Relaxed point defects in Hf5MoN6 (C2/m)

Each is one defect in a periodic cell, named by the atoms that it adds and removes. Nearby atoms may have rearranged, and its site needn't be the most stable one. Unless it was free, the lattice is the bulk crystal's, which may come from another functional.

Cu in place of one Hf atom (CuHf29Mo6N36), relaxed in PBEsol:
72
Lattice="-3.6044 0 10.3076 -10.0164 -4.7475 5.168 20.0328 0 -10.336" pbc="T T T"
Hf 15.522 -1.523 -5.219
N 10.954 -3.084 -3.854
N 8.194 -1.608 -3.909
N 13.655 -1.634 -3.926
N 8.171 -4.746 -3.845
Hf 9.112 -3.191 -2.598
Hf 6.399 -1.579 -2.597
Hf 11.876 -1.552 -2.574
Mo 6.301 -4.745 -2.486
N 4.465 -4.746 -1.269
N 7.33 -3.124 -1.29
N 4.557 -1.605 -1.29
N 10.063 -1.625 -1.281
Hf 5.506 -3.221 -0.051
Hf 13.759 -1.502 -0.053
Hf 2.739 -4.746 0.028
Hf 2.691 -1.503 -0.02
Hf 8.21 -1.52 -0.009
N 3.639 -3.11 1.242
N 0.934 -4.746 1.265
N 6.356 -4.746 1.293
N -1.822 -3.136 1.259
N 9.103 -3.129 1.263
N 0.937 -1.66 1.314
N 6.363 -1.622 1.251
N 11.879 -1.596 1.257
Hf 4.54 -1.556 2.527
Mo -0.868 -4.746 2.588
Mo 4.499 -4.746 2.605
Hf -3.617 -3.165 2.571
Hf 1.86 -3.191 2.594
Hf 7.293 -3.205 2.577
Hf -0.904 -1.553 2.57
Hf 10.032 -1.581 2.558
N 5.489 -3.103 3.816
N -2.742 -4.746 3.861
N 2.71 -4.746 3.901
N -5.459 -3.138 3.878
N 0.047 -3.118 3.887
N 2.774 -1.654 3.892
N -2.686 -1.62 3.877
N 8.234 -1.614 3.867
Hf -4.547 -4.746 5.139
Hf -7.325 -3.241 5.148
Hf 3.742 -3.241 5.116
Hf 6.402 -1.565 5.123
Hf 0.946 -4.746 5.162
Hf -1.806 -3.223 5.159
Hf 0.915 -1.522 5.176
Cu -9.869 -4.742 5.553
N -6.33 -4.746 6.39
N -0.841 -4.746 6.432
N -3.654 -3.121 6.419
N 1.863 -3.147 6.425
N -0.913 -1.615 6.432
Mo -2.695 -4.746 7.706
Hf -5.476 -3.188 7.695
Hf 0.016 -3.163 7.726
Hf -2.723 -1.539 7.746
Mo -8.052 -4.746 7.779
N -9.964 -4.746 8.999
N -4.533 -4.746 9.005
N -1.783 -3.13 9.035
N -4.528 -1.641 8.983
N -7.243 -3.091 9.06
Hf -11.809 -4.746 10.32
Hf -6.348 -4.746 10.26
Hf -9.101 -3.221 10.344
Hf -3.614 -3.178 10.292
N -8.075 -4.746 11.572
Mo -9.911 -4.745 12.818
N -11.791 -4.746 14.135

Cu in place of one Mo atom (CuHf30Mo5N36), relaxed in PBEsol:
72
Lattice="-3.6044 0 10.3076 -10.0164 -4.7475 5.168 20.0328 0 -10.336" pbc="T T T"
Mo 16.44 0 -7.811
Hf 15.48 -1.531 -5.168
Hf 9.985 -1.513 -5.149
N 8.246 -4.746 -3.913
N 10.92 -3.15 -3.894
N 8.17 -1.63 -3.908
N 13.65 -1.627 -3.927
Hf 9.083 -3.172 -2.594
Hf 6.413 -1.56 -2.596
Hf 11.873 -1.583 -2.624
N 4.579 -4.746 -1.327
N 7.301 -3.147 -1.262
N 10.051 -1.657 -1.271
N 4.579 -1.606 -1.288
Hf 2.747 -4.746 -0.018
Hf -0.031 -3.231 0.018
Hf 5.464 -3.212 0.001
Hf 2.738 -1.521 -0.031
Hf 8.197 -1.512 -0.007
Hf 13.689 -1.524 -0.033
N 3.634 -3.117 1.241
N 9.136 -3.138 1.249
N 11.857 -1.615 1.247
N 0.926 -4.746 1.27
N 6.418 -4.746 1.278
N -1.847 -3.114 1.259
N 0.903 -1.594 1.274
N 6.365 -1.615 1.266
Mo 4.54 -4.745 2.543
Hf 1.858 -3.159 2.544
Hf -3.604 -3.182 2.571
Hf 7.323 -3.16 2.562
Hf -0.934 -1.573 2.573
Hf 4.543 -1.572 2.579
Hf 10.047 -1.587 2.564
Cu -0.482 -4.744 2.845
N 2.696 -4.745 3.845
N -2.76 -4.745 3.871
N -5.438 -3.138 3.88
N 0.035 -3.086 3.899
N 5.497 -3.143 3.854
N -2.714 -1.597 3.907
N 2.772 -1.625 3.886
N 8.229 -1.595 3.859
Hf 6.405 -4.746 5.133
Hf -7.279 -3.223 5.137
Hf 3.672 -3.22 5.136
Hf 0.97 -1.519 5.136
Hf -4.557 -4.746 5.178
Hf 0.954 -4.746 5.181
Hf -1.819 -3.23 5.161
N -0.807 -4.746 6.421
N -3.651 -3.128 6.434
N 1.841 -3.129 6.416
N -0.88 -1.606 6.418
N -6.366 -4.746 6.456
Mo -2.642 -4.745 7.624
Hf -5.473 -3.172 7.747
Hf 0.031 -3.158 7.732
Hf -2.693 -1.583 7.731
Mo -8.157 -4.746 7.781
N -10.029 -4.746 9.028
N -4.498 -4.745 8.967
N -1.787 -3.149 9.027
N -4.519 -1.601 9.021
N -7.244 -3.119 9.053
Hf -11.797 -4.745 10.339
Hf -6.328 -4.746 10.335
Hf -9.046 -3.225 10.304
N -8.193 -4.746 11.663
Mo -10.086 -4.745 12.97
N -11.89 -4.746 14.209

Cu in place of one N atom (CuHf30Mo6N35), relaxed in PBEsol:
72
Lattice="-3.6044 0 10.3076 -10.0164 -4.7475 5.168 20.0328 0 -10.336" pbc="T T T"
N 18.221 -0.011 -9.016
Mo 16.366 -0.019 -7.733
Hf 15.494 -1.513 -5.193
Hf 12.746 -0.016 -5.166
N 8.172 -1.567 -3.876
N 13.677 -1.595 -3.91
N 16.443 -0.005 -3.894
Cu 10.977 -3.231 -3.836
Hf 6.369 -1.558 -2.578
Hf 9.003 -3.172 -2.511
Hf 11.925 -1.473 -2.533
N 4.52 -4.74 -1.291
N 4.557 -1.597 -1.276
N 10.055 -1.593 -1.267
N 7.263 -3.119 -1.239
Hf 0.017 -3.221 -0.003
Hf 5.457 -3.221 -0.003
Hf 2.718 -1.506 0.005
Hf 8.224 -1.509 -0.007
Hf 13.693 -1.544 -0.011
Hf 5.504 -0.004 0.007
N 9.117 -3.111 1.247
N 11.871 -1.613 1.239
N 0.925 -4.717 1.3
N -1.816 -3.138 1.268
N 3.639 -3.138 1.266
N 0.893 -1.628 1.258
N 6.378 -1.617 1.269
N 3.692 -0.01 1.262
Hf 10.067 -1.566 2.55
Mo -0.91 -4.718 2.631
Mo 4.607 -4.733 2.571
Hf -3.618 -3.166 2.576
Hf 1.845 -3.152 2.579
Hf 7.32 -3.173 2.576
Hf -0.878 -1.564 2.575
Hf 4.558 -1.578 2.566
Mo 1.907 -0.153 2.66
N -5.381 -3.123 3.844
N 5.498 -3.121 3.847
N 8.242 -1.575 3.812
N -2.752 -4.745 3.872
N 2.752 -4.7 3.896
N 0.048 -3.118 3.906
N 2.81 -1.67 3.949
N -2.685 -1.608 3.892
N -0.016 -0.009 3.875
Hf -7.161 -3.239 5.042
Hf 6.409 -1.492 5.087
Hf 3.671 -0.002 5.134
Hf 0.941 -4.736 5.164
Hf -1.801 -3.221 5.151
Hf 3.706 -3.208 5.178
Hf 0.947 -1.529 5.16
N -3.653 -3.111 6.4
N 1.847 -3.131 6.439
N -0.897 -1.618 6.425
N -0.854 -4.74 6.45
Mo -2.723 -4.7 7.696
Hf -5.468 -3.17 7.696
Hf 0.035 -3.172 7.741
Hf -2.712 -1.603 7.723
N -4.576 -4.716 9.004
N -7.241 -3.131 9.045
N -1.764 -3.134 9.034
N -4.541 -1.675 8.995
N -1.792 -0.018 8.976
Hf -3.683 -0.087 10.195
Hf -9.088 -3.216 10.304
Hf -11.803 -4.742 10.35
N -8.112 -4.732 11.596
Mo -9.971 -4.736 12.829
